Relaxed point defects in Ca2Ga2Se2S3 (P-3m1)

Each is one defect in a periodic cell, named by the atoms that it adds and removes. Nearby atoms may have rearranged, and its site needn't be the most stable one. Unless it was free, the lattice is the bulk crystal's, which may come from another functional.

One S vacancy (Ca14Ga14S20Se14, charge +2), relaxed in r2SCAN+rVV10:
62
Lattice="7.8653 6.8116 0 -1.9663 10.2174 0 0 0 16.1385" pbc="T T T"
S 1.944 3.395 -0.001
S 0.003 6.848 0.034
S 3.9 6.796 0.034
S 1.996 10.196 0.031
Ca -0.001 2.271 1.739
Ca 1.946 5.675 1.74
Ca 5.897 5.666 1.713
Ca 0.009 9.1 1.74
Ca 3.942 9.066 1.739
Ca 1.977 12.491 1.71
Ca 5.89 12.494 1.71
S 3.93 4.542 3.239
S 3.932 11.35 3.24
S 5.901 14.758 3.24
S -0.022 4.525 3.298
S 1.966 7.948 3.266
S 5.923 7.94 3.299
S -0.006 11.379 3.296
Ga 3.933 4.513 5.412
Ga 1.97 7.938 5.442
Ga 3.956 11.341 5.413
Ga 5.893 14.77 5.413
Ga 0.008 4.654 5.468
Ga 5.801 7.879 5.47
Ga 0.112 11.271 5.465
Se -0.001 2.266 6.521
Se 5.879 5.639 6.497
Se 1.997 5.684 6.503
Se -0.009 9.041 6.515
Se 3.904 9.094 6.506
Se 1.994 12.485 6.494
Se 5.873 12.513 6.488
Ga -0.01 2.277 9.17
Se 0.012 4.686 9.563
Se 5.774 7.885 9.571
Se 0.117 11.283 9.567
Se 3.957 4.549 9.681
Se 1.967 7.951 9.722
Se 3.922 11.375 9.682
Se 5.898 14.743 9.681
Ga 2.009 5.677 10.741
Ga 5.931 5.668 10.738
Ga -0.037 9.062 10.74
Ga 3.902 9.136 10.743
Ga 1.952 12.534 10.737
Ga 5.864 12.472 10.734
S 1.905 5.594 12.917
S 5.935 5.754 12.915
S 4.031 9.067 12.918
S -0.036 9.172 12.917
S 5.954 12.414 12.911
S 1.883 12.477 12.915
Ca 1.967 7.944 14.437
Ca 3.941 4.541 14.468
Ca 3.928 11.359 14.467
Ca 5.896 14.747 14.467
Ca -0.004 4.636 14.614
Ca 5.818 7.893 14.611
Ca 0.084 11.307 14.611
S 0.003 0.024 16.136
S 5.918 10.2 16.135
S 3.933 13.623 16.135

One S vacancy (Ca14Ga14S20Se14, charge +1, atomic moments summing to 0.7 μB), relaxed in r2SCAN+rVV10:
62
Lattice="7.8653 6.8116 0 -1.9663 10.2174 0 0 0 16.1385" pbc="T T T"
S 1.948 3.394 0
S 0.002 6.846 0.038
S 3.902 6.799 0.037
S 1.993 10.198 0.035
S 3.935 13.623 0.009
Ca -0.001 2.271 1.719
Ca 1.954 5.68 1.724
Ca 5.896 5.665 1.699
Ca 0.005 9.094 1.723
Ca 3.936 9.073 1.722
Ca 1.98 12.491 1.699
Ca 5.887 12.497 1.697
S -0.019 4.542 3.249
S 3.931 4.54 3.227
S 3.934 11.352 3.231
S 5.898 14.761 3.228
S 1.964 7.95 3.253
S 5.908 7.936 3.255
S 0.005 11.371 3.256
Ga 3.939 4.524 5.407
Ga 0.009 4.617 5.428
Ga 1.971 7.941 5.434
Ga 5.84 7.898 5.435
Ga 0.076 11.298 5.435
Ga 3.948 11.343 5.41
Ga 5.898 14.765 5.408
Se -0.001 2.274 6.427
Se 1.987 5.679 6.485
Se 5.889 5.651 6.484
Se -0.009 9.058 6.497
Se 3.919 9.09 6.488
Se 1.983 12.491 6.48
Se 5.88 12.504 6.47
Ga -0.014 2.253 9.259
Se 0.028 4.804 9.583
Se 5.638 7.827 9.614
Se 0.238 11.221 9.621
Se 3.927 4.492 9.718
Se 4 11.377 9.725
Se 5.86 14.797 9.724
Se 1.937 7.944 9.755
Ga 5.928 12.517 10.746
Ga 1.988 5.679 10.751
Ga 5.849 5.672 10.75
Ga -0.027 9.064 10.755
Ga 3.884 9.11 10.753
Ga 2.001 12.473 10.756
S 1.922 5.594 12.944
S 5.922 5.742 12.943
S 4.009 9.079 12.948
S -0.041 9.161 12.949
S 5.96 12.423 12.939
S 1.904 12.479 12.949
Ca 1.963 7.943 14.436
Ca 3.944 4.538 14.473
Ca 3.933 11.363 14.468
Ca 5.892 14.747 14.465
Ca 0.003 4.64 14.608
Ca 5.809 7.894 14.597
Ca 0.088 11.306 14.602
S 0 0.024 16.131
S 5.92 10.202 16.131

One Se vacancy (Ca14Ga14S21Se13, charge +2), relaxed in r2SCAN+rVV10:
62
Lattice="7.8653 6.8116 0 -1.9663 10.2174 0 0 0 16.1385" pbc="T T T"
S 1.971 3.411 0.013
S 0.004 6.817 0.028
S 3.933 6.81 0.034
S -1.951 10.217 0.013
S 1.973 10.221 0.037
S 5.897 10.213 0.014
S 3.934 13.622 0.008
Ca 0.006 2.27 1.547
Ca 1.96 5.685 1.643
Ca 5.916 5.671 1.629
Ca 0.011 9.083 1.647
Ca 3.936 9.075 1.648
Ca 1.975 12.507 1.635
Ca 5.889 12.488 1.625
S -0.016 4.463 3.247
S 3.931 4.567 3.245
S 3.927 11.345 3.246
S 5.916 14.753 3.247
S 1.969 7.945 3.332
S 5.985 7.983 3.261
S -0.054 11.407 3.252
Ga -0.002 5.213 5.215
Ga 5.282 7.613 5.212
Ga 0.575 11.025 5.229
Ga 3.87 4.425 5.397
Ga 4.052 11.349 5.399
Ga 5.818 14.871 5.396
Ga 1.935 7.945 5.51
Se 1.95 5.661 6.544
Se 5.775 5.651 6.514
Se 2.039 12.428 6.529
Se 5.915 12.583 6.508
Se -0.038 9.105 6.551
Se 3.908 9.074 6.55
Se 0.009 4.521 9.672
Se 3.94 4.542 9.685
Se 1.972 7.953 9.704
Se 5.92 7.958 9.671
Se -0.001 11.365 9.67
Se 3.944 11.359 9.686
Se 5.899 14.76 9.686
Ga 1.953 5.677 10.737
Ga 5.895 5.698 10.74
Ga -0.01 9.102 10.738
Ga 3.943 9.088 10.739
Ga 1.957 12.493 10.738
Ga 5.909 12.486 10.738
Ga 0.001 2.271 10.757
S 0.007 2.268 12.933
S 1.972 5.682 12.915
S 5.907 5.672 12.915
S 0.011 9.076 12.915
S 3.934 9.078 12.916
S 1.975 12.491 12.915
S 5.9 12.486 12.915
Ca 0.003 4.55 14.439
Ca 3.938 4.547 14.443
Ca 5.897 7.939 14.441
Ca 0.017 11.347 14.437
Ca 3.933 11.348 14.443
Ca 5.907 14.756 14.444
Ca 1.974 7.949 14.457

One Se vacancy (Ca14Ga14S21Se13, charge -2), relaxed in r2SCAN+rVV10:
62
Lattice="7.8653 6.8116 0 -1.9663 10.2174 0 0 0 16.1385" pbc="T T T"
S 0.008 6.761 0.024
S 3.917 6.779 0
Ca 0.015 2.224 1.659
Ca 5.911 5.654 1.697
Ca 0.012 9.053 1.697
Ca 3.914 9.071 1.707
Ca 2.004 12.496 1.694
Ca 1.94 5.596 1.812
Ca 5.948 12.413 1.806
S 5.873 7.922 3.147
S 0.074 11.319 3.119
S 3.983 4.539 3.241
S 1.957 7.924 3.22
S 3.92 11.336 3.237
S 5.909 14.75 3.203
S 0.008 4.349 3.379
Ga -0.039 2.99 5.197
Ga -0.014 11.706 5.347
Ga 1.877 7.979 5.444
Ga 5.832 8.342 5.379
Ga 5.865 14.856 5.428
Ga 3.94 4.8 5.457
Ga 3.971 11.566 5.45
Se 5.942 5.976 6.377
Se -0.058 9.295 6.358
Se 3.772 9.255 6.417
Se 2.01 12.688 6.417
Se 1.992 5.785 6.458
Se 5.85 12.662 6.455
Se 0.006 4.526 9.66
Se 3.953 4.556 9.675
Se 1.958 7.962 9.679
Se 5.909 7.972 9.682
Se -0.001 11.368 9.675
Se 3.931 11.36 9.676
Se 5.905 14.773 9.664
Ga 1.964 5.686 10.719
Ga 5.906 5.696 10.738
Ga -0.015 9.093 10.742
Ga 3.916 9.099 10.739
Ga 1.961 12.51 10.734
Ga 5.895 12.5 10.712
Ga -0.001 2.282 10.757
S -0.002 2.252 12.935
S 1.975 5.655 12.903
S 5.916 5.657 12.92
S 0.012 9.061 12.924
S 3.928 9.058 12.92
S 1.977 12.479 12.916
S 5.914 12.466 12.898
Ca 0.009 4.526 14.491
Ca 3.945 4.527 14.494
Ca 1.969 7.913 14.503
Ca 5.889 7.922 14.496
Ca 0.012 11.336 14.481
Ca 3.946 11.335 14.482
Ca 5.916 14.722 14.49
S 1.982 3.395 16.113
S -1.957 10.183 16.096
S 1.975 10.204 16.102
S 5.903 10.204 16.117
S 3.968 13.595 16.127

One Se vacancy (Ca14Ga14S21Se13, charge +1, atomic moments summing to 0.6 μB), relaxed in r2SCAN+rVV10:
62
Lattice="7.8653 6.8116 0 -1.9663 10.2174 0 0 0 16.1385" pbc="T T T"
S 1.974 3.386 0.003
S 0 6.795 0.019
S 3.931 6.782 0.031
S -1.955 10.195 0.022
S 1.967 10.198 0.025
S 5.889 10.189 0.001
S 3.943 13.601 0.011
Ca 0.002 2.274 1.577
Ca 1.979 12.485 1.649
Ca 1.946 5.639 1.673
Ca 5.916 5.64 1.653
Ca 0.016 9.05 1.66
Ca 3.929 9.052 1.656
Ca 5.908 12.438 1.661
S -0.009 4.411 3.248
S 3.951 4.534 3.239
S 5.969 7.953 3.238
S 3.905 11.317 3.238
S -0.051 11.364 3.228
S 1.98 7.919 3.317
S 5.929 14.722 3.255
Ga 0.001 5.803 4.917
Ga 5.318 7.661 5.23
Ga 0.528 11.084 5.247
Ga 3.863 4.504 5.41
Ga 4.053 11.423 5.402
Ga 5.835 14.838 5.434
Ga 1.949 7.923 5.52
Se 2.032 5.687 6.528
Se 5.816 5.694 6.496
Se -0.019 9.136 6.533
Se 3.932 9.13 6.51
Se 2.001 12.471 6.503
Se 5.851 12.607 6.51
Se 0.005 4.515 9.679
Se 3.944 4.532 9.698
Se 1.964 7.943 9.694
Se 5.916 7.952 9.684
Se 3.94 11.34 9.7
Se -0.002 11.351 9.683
Se 5.903 14.761 9.689
Ga 1.953 5.669 10.739
Ga 5.898 5.689 10.747
Ga 3.929 9.071 10.748
Ga 1.957 12.484 10.745
Ga 5.906 12.485 10.735
Ga 0.001 2.266 10.762
Ga -0.009 9.088 10.751
S -0.002 2.25 12.939
S 1.97 5.657 12.919
S 5.905 5.654 12.925
S 0.007 9.058 12.929
S 3.931 9.059 12.927
S 1.969 12.469 12.922
S 5.897 12.468 12.915
Ca 0 4.529 14.453
Ca 3.937 4.522 14.46
Ca 1.969 7.921 14.471
Ca 5.894 7.919 14.462
Ca 0.007 11.331 14.454
Ca 3.931 11.333 14.458
Ca 5.904 14.734 14.461

One Se vacancy (Ca14Ga14S21Se13, charge -1, atomic moments summing to 0.6 μB), relaxed in r2SCAN+rVV10:
62
Lattice="7.8653 6.8116 0 -1.9663 10.2174 0 0 0 16.1385" pbc="T T T"
S 0.005 6.78 0.036
S 3.924 6.801 0.02
S 3.961 13.614 0.004
Ca 0.007 2.281 1.582
Ca 5.918 5.67 1.681
Ca 0.005 9.068 1.683
Ca 3.914 9.094 1.69
Ca 1.991 12.519 1.686
Ca 1.949 5.636 1.782
Ca 5.924 12.437 1.772
S 3.981 4.565 3.244
S 1.963 7.96 3.228
S 5.921 7.971 3.164
S 0.001 11.365 3.154
S 3.899 11.352 3.238
S 5.912 14.764 3.205
S 0 4.387 3.372
Ga -0.024 2.926 5.055
Ga 3.896 4.763 5.449
Ga 1.93 7.938 5.44
Ga 5.778 8.139 5.376
Ga 0.073 11.502 5.366
Ga 3.978 11.55 5.44
Ga 5.872 14.8 5.414
Se 5.938 5.896 6.408
Se -0.034 9.223 6.401
Se 3.851 9.227 6.428
Se 1.962 12.646 6.435
Se 1.992 5.773 6.472
Se 5.821 12.646 6.479
Se 0.009 4.536 9.664
Se 3.954 4.558 9.682
Se 1.961 7.967 9.687
Se 5.912 7.975 9.687
Se -0.002 11.37 9.683
Se 3.933 11.364 9.687
Se 5.906 14.778 9.674
Ga 1.965 5.691 10.724
Ga 5.905 5.7 10.742
Ga -0.012 9.097 10.747
Ga 3.919 9.102 10.743
Ga 1.961 12.513 10.738
Ga 5.9 12.505 10.719
Ga 0 2.292 10.758
S 0 2.268 12.938
S 1.977 5.676 12.91
S 5.918 5.67 12.925
S 0.014 9.073 12.93
S 3.926 9.074 12.926
S 1.974 12.496 12.92
S 5.906 12.48 12.905
Ca 0.007 4.547 14.474
Ca 3.947 4.547 14.483
Ca 1.97 7.933 14.502
Ca 5.889 7.937 14.481
Ca 0.014 11.351 14.469
Ca 3.936 11.353 14.474
Ca 5.915 14.738 14.483
S 1.986 3.418 16.122
S -1.955 10.206 16.111
S 1.966 10.226 16.132
S 5.89 10.222 16.119

One Ca vacancy (Ca13Ga14S21Se14, charge -1, atomic moments summing to 0.7 μB), relaxed in r2SCAN+rVV10:
62
Lattice="7.8653 6.8116 0 -1.9663 10.2174 0 0 0 16.1385" pbc="T T T"
S 0.005 6.811 0.036
S 3.934 6.814 0.034
S 1.964 10.219 0.016
S 3.934 13.636 0.025
Ca 5.896 12.406 1.644
Ca 1.923 5.585 1.657
Ca 5.983 5.758 1.65
Ca 3.991 9.099 1.659
Ca -0.034 9.174 1.671
Ca 1.876 12.517 1.66
S -0.052 4.293 3.197
S 3.987 4.614 3.206
S 1.957 7.919 3.18
S 6.082 8.109 3.192
S 3.864 11.374 3.213
S -0.184 11.484 3.174
S 5.926 14.703 3.208
Ga -0.002 11.352 5.312
Ga -0.013 4.489 5.363
Ga 3.939 4.545 5.385
Ga 1.963 7.944 5.361
Ga 5.933 7.975 5.354
Ga 3.919 11.359 5.389
Ga 5.905 14.761 5.387
Se 1.94 5.675 6.41
Se 5.895 5.7 6.425
Se 0 9.089 6.427
Se 3.92 9.08 6.419
Se 1.945 12.502 6.433
Se 5.89 12.49 6.43
Se 0.003 2.264 6.495
Se 0.012 4.542 9.689
Se 3.939 4.553 9.699
Se 1.971 7.954 9.692
Se 5.905 7.958 9.682
Se 0.008 11.349 9.683
Se 3.94 11.353 9.699
Se 5.905 14.762 9.69
Ga 1.959 12.496 10.749
Ga 0.002 2.274 10.751
Ga 1.957 5.693 10.762
Ga 5.898 5.696 10.753
Ga -0.005 9.09 10.76
Ga 3.929 9.084 10.762
Ga 5.9 12.495 10.752
S 0.005 2.271 12.921
S 1.953 5.679 12.934
S 5.919 5.696 12.924
S 0.02 9.093 12.933
S 3.943 9.064 12.934
S 1.952 12.491 12.919
S 5.914 12.466 12.922
Ca 0.001 4.506 14.54
Ca 3.95 4.553 14.48
Ca 1.971 7.944 14.505
Ca 5.934 7.962 14.537
Ca -0.022 11.371 14.53
Ca 3.921 11.359 14.483
Ca 5.91 14.741 14.481
S 2.02 3.441 16.072
S -1.953 10.16 16.072
S 5.843 10.24 16.084

One Ga vacancy (Ca14Ga13S21Se14, charge -2, atomic moments summing to 0.6 μB), relaxed in r2SCAN+rVV10:
62
Lattice="7.8653 6.8116 0 -1.9663 10.2174 0 0 0 16.1385" pbc="T T T"
S 1.965 3.405 0.014
S -0.009 6.796 0.011
S 3.939 6.822 0.012
S 7.863 6.813 0.019
S 1.952 10.218 0.01
S 5.885 10.224 0.031
S 3.931 13.625 0.017
Ca 1.964 5.678 1.644
Ca -0.005 9.083 1.647
Ca -0.001 2.271 1.66
Ca 5.896 5.685 1.651
Ca 3.923 9.085 1.652
Ca 1.96 12.484 1.651
Ca 5.897 12.489 1.659
S 0.002 4.544 3.231
S 3.929 4.544 3.214
S 1.96 7.946 3.221
S 5.891 7.954 3.228
S -0.003 11.349 3.235
S 3.927 11.355 3.223
S 5.893 14.762 3.218
Ga 0.008 4.526 5.416
Ga 3.943 4.532 5.396
Ga 1.971 7.938 5.404
Ga 5.913 7.944 5.413
Ga 0.001 11.338 5.421
Ga 3.937 11.349 5.406
Ga 5.902 14.755 5.401
Se -0.002 2.267 6.489
Se 1.969 5.67 6.461
Se 5.894 5.674 6.466
Se -0.007 9.066 6.471
Se 3.928 9.08 6.462
Se 1.962 12.491 6.463
Se 5.894 12.489 6.462
Se 0.125 11.305 9.645
Se 0.013 4.586 9.708
Se 3.929 4.494 9.755
Se 1.969 7.923 9.762
Se 5.874 7.93 9.755
Se 4.022 11.354 9.756
Se 5.88 14.802 9.753
Ga 1.896 5.634 10.726
Ga 5.85 5.748 10.735
Ga 3.983 9.035 10.727
Ga 0.016 9.178 10.706
Ga 1.941 12.399 10.716
Ga 6.007 12.492 10.735
S 0.001 2.264 12.788
S 1.957 5.655 12.941
S 5.898 5.692 12.949
S 0 9.072 12.921
S 3.894 9.081 12.939
S 1.988 12.502 12.929
S 5.891 12.506 12.947
Ca -0.026 4.467 14.399
Ca 3.934 4.55 14.444
Ca 1.952 7.936 14.445
Ca 5.939 8.006 14.398
Ca -0.043 11.379 14.375
Ca 3.922 11.351 14.438
Ca 5.903 14.765 14.44

One interstitial S atom (Ca14Ga14S22Se14, charge -2), relaxed in r2SCAN+rVV10:
64
Lattice="7.8653 6.8116 0 -1.9663 10.2174 0 0 0 16.1385" pbc="T T T"
Ca 1.953 5.686 1.628
Ca 0.014 2.288 1.722
Ca 5.871 5.692 1.727
Ca -0.016 9.059 1.73
Ca 3.985 9.097 1.681
Ca 1.94 12.436 1.677
Ca 5.848 12.532 1.672
S 3.853 4.477 3.127
S -0.043 4.643 3.126
S 2.047 7.944 3.132
S 5.945 7.975 3.223
S -0.009 11.303 3.225
S 3.928 11.359 3.201
S 5.841 14.777 3.231
Ga 3.645 4.247 5.32
Ga -0.094 4.974 5.316
Ga 2.405 7.911 5.315
Ga 6.435 8.353 5.373
Ga 0.119 10.763 5.384
Ga 3.947 11.361 5.418
Ga 5.28 14.968 5.374
S -1.96 10.183 6.23
Se 1.981 5.746 6.302
Se 4.279 9.08 6.368
Se 1.818 12.249 6.358
Se 5.772 12.771 6.364
Se 0.111 2.974 6.485
Se 5.27 5.327 6.567
Se 0.692 8.817 6.603
Se 3.894 4.517 9.73
Se 0.002 4.553 9.721
Se 1.99 7.907 9.727
Se 5.901 7.93 9.663
Se -0.006 11.333 9.667
Se 3.928 11.335 9.694
Se 5.892 14.742 9.666
Ga -0.01 2.257 10.733
Ga 5.888 5.667 10.729
Ga -0.014 9.069 10.728
Ga 3.941 9.064 10.75
Ga 1.952 5.663 10.806
Ga 1.943 12.462 10.75
Ga 5.883 12.49 10.751
S 0.002 2.266 12.92
S 5.882 5.677 12.915
S -0.012 9.067 12.915
S 3.951 9.075 12.935
S 1.953 12.455 12.934
S 5.874 12.495 12.934
S 1.95 5.665 12.983
Ca -0.028 4.536 14.492
Ca 3.928 4.526 14.487
Ca 5.913 7.942 14.491
Ca 1.963 7.953 14.486
Ca -0.017 11.327 14.491
Ca 3.924 11.342 14.497
Ca 5.877 14.771 14.482
S 1.947 3.382 16.107
S -0.03 6.831 16.105
S 3.948 6.815 16.107
S 7.857 6.807 16.134
S 1.96 10.198 16.12
S 5.902 10.226 16.118
S 3.908 13.627 16.116

One interstitial S atom (Ca14Ga14S22Se14, charge -1, atomic moments summing to 0.7 μB), relaxed in r2SCAN+rVV10:
64
Lattice="7.8653 6.8116 0 -1.9663 10.2174 0 0 0 16.1385" pbc="T T T"
S 1.954 10.19 0
Ca 1.929 5.682 1.613
Ca 5.843 12.485 1.635
Ca -0.001 2.256 1.721
Ca 5.874 5.675 1.673
Ca -0.031 9.074 1.711
Ca 3.968 9.056 1.707
Ca 1.938 12.455 1.66
S 3.856 4.524 3.113
S -0.048 4.6 3.141
S 1.978 7.932 3.171
S 0.01 11.332 3.244
S 3.908 11.345 3.205
S 5.836 14.717 3.197
S 5.945 7.901 3.268
Ga 3.667 4.501 5.286
Ga -0.107 4.774 5.322
Ga 2.249 7.972 5.336
Ga 5.408 14.806 5.343
Ga 3.912 11.355 5.402
Ga 6.26 7.893 5.482
Ga 0.008 11.323 5.452
Se 0.085 2.676 6.448
Se 5.413 5.595 6.444
Se 1.862 5.775 6.367
Se 4.192 9.092 6.396
S -1.617 9.843 6.374
Se 1.939 12.561 6.386
Se 5.784 12.636 6.417
Se 0.935 9.313 6.766
Se -0.009 4.539 9.692
Se 3.919 4.517 9.698
Se 1.986 7.899 9.734
Se 5.913 7.934 9.652
Se -0.013 11.348 9.669
Se 3.93 11.338 9.679
Se 5.892 14.744 9.655
Ga -0.011 2.265 10.734
Ga 5.89 5.672 10.722
Ga -0.016 9.074 10.717
Ga 3.942 9.068 10.735
Ga 1.947 12.469 10.736
Ga 5.884 12.49 10.738
Ga 1.951 5.647 10.77
S -0.008 2.258 12.916
S 1.944 5.656 12.947
S 5.878 5.664 12.904
S -0.012 9.066 12.901
S 3.929 9.071 12.916
S 1.954 12.463 12.917
S 5.874 12.474 12.919
Ca -0.027 4.525 14.475
Ca 3.913 4.523 14.467
Ca 1.952 7.942 14.471
Ca 5.892 7.933 14.466
Ca -0.013 11.33 14.473
Ca 3.914 11.332 14.479
Ca 5.878 14.754 14.459
S 1.936 3.382 16.114
S -0.036 6.82 16.112
S 3.928 6.808 16.112
S 7.852 6.803 16.13
S 5.89 10.193 16.13
S 3.901 13.617 16.105

One interstitial Se atom (Ca14Ga14S21Se15, charge -2), loosely relaxed in r2SCAN+rVV10:
64
Lattice="7.8653 6.8116 0 -1.9663 10.2174 0 0 0 16.1385" pbc="T T T"
Ca 1.953 5.692 1.633
Ca 0.016 2.283 1.742
Ca 5.863 5.688 1.732
Ca -0.024 9.056 1.737
Ca 3.986 9.089 1.684
Ca 1.936 12.434 1.685
Ca 5.84 12.525 1.662
S 3.843 4.478 3.135
S -0.049 4.655 3.117
S 2.042 7.953 3.146
S 5.939 7.967 3.243
S -0.003 11.297 3.245
S 3.925 11.35 3.208
S 5.83 14.76 3.245
Ga 3.577 4.265 5.322
Ga -0.12 5 5.303
Ga 2.418 7.937 5.32
Ga 6.412 8.326 5.41
Ga 0.115 10.855 5.43
Ga 3.931 11.359 5.426
Ga 5.225 14.914 5.382
Se 1.931 5.787 6.304
Se 0.148 2.987 6.429
Se 4.291 9.097 6.385
Se 1.839 12.296 6.371
Se 5.743 12.742 6.39
Se 5.218 5.329 6.546
Se 5.912 16.95 6.469
Se 0.814 8.93 6.664
Se 5.915 7.921 9.648
Se 0.004 4.549 9.702
Se 3.907 4.499 9.711
Se 2.003 7.892 9.725
Se 0.004 11.328 9.653
Se 3.938 11.331 9.678
Se 5.9 14.734 9.651
Ga 0.002 2.256 10.708
Ga 5.892 5.655 10.708
Ga -0.002 9.059 10.706
Ga 3.952 9.058 10.733
Ga 1.951 12.454 10.738
Ga 5.891 12.483 10.738
Ga 1.962 5.646 10.787
S 0.003 2.264 12.896
S 5.885 5.666 12.896
S -0.004 9.065 12.894
S 3.941 9.074 12.917
S 1.957 12.461 12.921
S 5.885 12.481 12.922
S 1.956 5.66 12.965
Ca -0.014 4.528 14.479
Ca 3.927 4.524 14.474
Ca 1.961 7.946 14.474
Ca 5.909 7.937 14.467
Ca -0.014 11.33 14.475
Ca 3.923 11.341 14.48
Ca 5.882 14.762 14.466
S 1.951 3.383 16.109
S -0.027 6.828 16.101
S 3.946 6.813 16.102
S 7.855 6.804 16.135
S 1.957 10.195 16.118
S 5.904 10.217 16.111
S 3.904 13.626 16.108

One interstitial Se atom (Ca14Ga14S21Se15, charge -1, atomic moments summing to 0.7 μB), relaxed in r2SCAN+rVV10:
64
Lattice="7.8653 6.8116 0 -1.9663 10.2174 0 0 0 16.1385" pbc="T T T"
Ca 1.924 5.686 1.603
Ca 5.835 12.49 1.631
Ca -0.004 2.26 1.717
Ca 5.871 5.678 1.671
Ca -0.034 9.075 1.71
Ca 3.967 9.059 1.701
Ca 1.933 12.45 1.656
S 3.847 4.522 3.1
S -0.054 4.611 3.125
S 1.977 7.934 3.165
S 0.003 11.327 3.246
S 3.904 11.344 3.203
S 5.834 14.726 3.203
S 5.944 7.907 3.256
Ga 3.653 4.511 5.272
Ga -0.108 4.803 5.303
Ga 2.262 7.96 5.327
Ga 5.39 14.782 5.344
Ga 3.906 11.345 5.399
Ga 6.243 7.936 5.476
Ga 0.023 11.38 5.451
Se 0.102 2.716 6.415
Se 5.401 5.611 6.41
Se 1.856 5.788 6.366
Se 4.201 9.088 6.395
Se 1.953 12.586 6.382
Se 5.773 12.62 6.409
Se -1.55 9.815 6.575
Se 1.06 9.356 6.784
Se -0.007 4.53 9.693
Se 3.916 4.508 9.694
Se 1.984 7.88 9.733
Se 5.909 7.921 9.655
Se -0.009 11.342 9.677
Se 3.926 11.326 9.678
Se 5.888 14.72 9.672
Ga -0.015 2.256 10.73
Ga 5.883 5.659 10.721
Ga -0.014 9.062 10.714
Ga 3.935 9.056 10.732
Ga 1.95 12.462 10.738
Ga 5.881 12.469 10.742
Ga 1.952 5.636 10.774
S -0.012 2.255 12.912
S 5.873 5.665 12.904
S -0.017 9.064 12.898
S 3.928 9.068 12.913
S 1.952 12.46 12.919
S 5.87 12.467 12.923
S 1.937 5.65 12.95
Ca -0.033 4.521 14.475
Ca 3.91 4.521 14.463
Ca 1.949 7.94 14.463
Ca 5.89 7.933 14.464
Ca -0.017 11.328 14.469
Ca 3.909 11.328 14.479
Ca 5.872 14.752 14.455
S 1.935 3.381 16.111
S -0.041 6.824 16.107
S 3.924 6.808 16.108
S 7.85 6.801 16.13
S 1.947 10.185 16.136
S 5.886 10.195 16.128
S 3.894 13.618 16.104

One interstitial Ga atom (Ca14Ga15S21Se14, charge +3), loosely relaxed in r2SCAN+rVV10:
64
Lattice="7.8653 6.8116 0 -1.9663 10.2174 0 0 0 16.1385" pbc="T T T"
S 1.992 3.422 0.015
S -0.015 6.779 0.015
S 3.894 6.831 0.014
S 7.85 6.808 0.589
Ca 0.004 2.642 1.627
Ca 5.563 5.491 1.625
Ca 0.308 8.892 1.63
Ca 3.983 9.112 1.621
Ca 1.956 12.427 1.623
Ca 5.839 12.52 1.623
Ca 1.952 5.68 1.697
Ga 7.855 6.805 2.96
S 3.926 11.354 3.249
S 3.789 4.384 3.312
S -0.078 4.73 3.314
S 2.163 7.921 3.314
S 5.961 7.906 3.37
S -0.071 11.307 3.363
S 5.898 14.829 3.367
Ga 3.957 11.348 5.434
Ga 3.917 4.519 5.492
Ga 0.035 4.578 5.492
Ga 2.027 7.912 5.496
Ga 5.922 7.945 5.663
Ga 0.025 11.335 5.653
Ga 5.913 14.743 5.657
Se 3.951 9.104 6.545
Se 1.991 12.47 6.538
Se 5.895 12.472 6.543
Se 0.021 2.306 6.572
Se 1.985 5.675 6.564
Se 5.876 5.656 6.58
Se 0.039 9.049 6.573
Se -0.002 4.524 9.709
Se 3.957 4.56 9.711
Se 5.908 7.949 9.716
Se 1.948 7.967 9.712
Se -0.004 11.354 9.719
Se 3.936 11.362 9.695
Se 5.902 14.775 9.711
Ga 1.956 5.688 10.715
Ga 3.924 9.095 10.727
Ga 1.96 12.504 10.726
Ga 5.893 12.501 10.729
Ga -0.005 2.269 10.775
Ga 5.904 5.694 10.776
Ga -0.021 9.098 10.778
S 1.959 5.675 12.898
S 3.92 9.071 12.914
S 1.953 12.494 12.912
S 5.899 12.49 12.916
S -0.007 2.227 12.972
S 5.93 5.699 12.974
S -0.051 9.106 12.976
Ca 0.009 4.539 14.395
Ca 3.918 4.554 14.392
Ca 1.945 7.934 14.393
Ca 5.847 7.975 14.45
Ca 0.04 11.381 14.449
Ca 3.923 11.351 14.382
Ca 5.887 14.706 14.454
S 1.988 10.201 16.135
S 5.89 10.253 16.133
S 3.894 13.6 16.133

One interstitial Ga atom (Ca14Ga15S21Se14, charge +2, atomic moments summing to 0.6 μB), loosely relaxed in r2SCAN+rVV10:
64
Lattice="7.8653 6.8116 0 -1.9663 10.2174 0 0 0 16.1385" pbc="T T T"
S 1.989 3.421 0.007
S -0.006 6.78 0.003
S 3.903 6.827 0.008
S -1.965 10.213 0.526
Ca 0.006 2.617 1.639
Ca 5.584 5.509 1.646
Ca 0.301 8.897 1.636
Ca 3.997 9.1 1.645
Ca 1.951 12.421 1.633
Ca 5.848 12.529 1.633
Ca 1.958 5.68 1.695
Ga -1.966 10.216 2.981
S 3.933 11.356 3.227
S 3.786 4.387 3.286
S -0.068 4.724 3.288
S 2.152 7.912 3.294
S 5.975 7.906 3.361
S -0.055 11.284 3.354
S 5.88 14.835 3.356
Ga 3.966 11.35 5.424
Ga 3.904 4.533 5.476
Ga 0.043 4.551 5.477
Ga 1.949 7.934 5.49
Ga 5.868 8.005 5.715
Ga 0.103 11.359 5.69
Ga 5.849 14.712 5.684
Se 0.074 2.307 6.515
Se 1.957 5.674 6.53
Se 5.819 5.653 6.544
Se -0.027 9.037 6.543
Se 3.808 9.148 6.532
Se 5.916 12.391 6.528
Se 2.105 12.533 6.541
Se -0.005 4.528 9.715
Se 3.952 4.557 9.72
Se 5.908 7.946 9.714
Se 1.954 7.962 9.717
Se -0.003 11.353 9.723
Se 3.936 11.36 9.707
Se 5.902 14.77 9.712
Ga 1.955 5.684 10.726
Ga 3.926 9.092 10.733
Ga 1.961 12.5 10.736
Ga 5.892 12.498 10.741
Ga -0.007 2.27 10.772
Ga 5.903 5.692 10.775
Ga -0.018 9.093 10.775
S 1.965 5.676 12.912
S 3.943 9.068 12.923
S 1.947 12.486 12.926
S 5.902 12.505 12.931
S 0 2.226 12.972
S 5.933 5.698 12.975
S -0.036 9.102 12.975
Ca 0.011 4.539 14.4
Ca 3.924 4.551 14.403
Ca 1.961 7.937 14.402
Ca 3.929 11.351 14.392
Ca 5.868 7.967 14.476
Ca 0.032 11.367 14.476
Ca 5.893 14.726 14.476
S 2.004 10.196 16.133
S 5.898 10.257 16.131
S 3.895 13.604 16.133
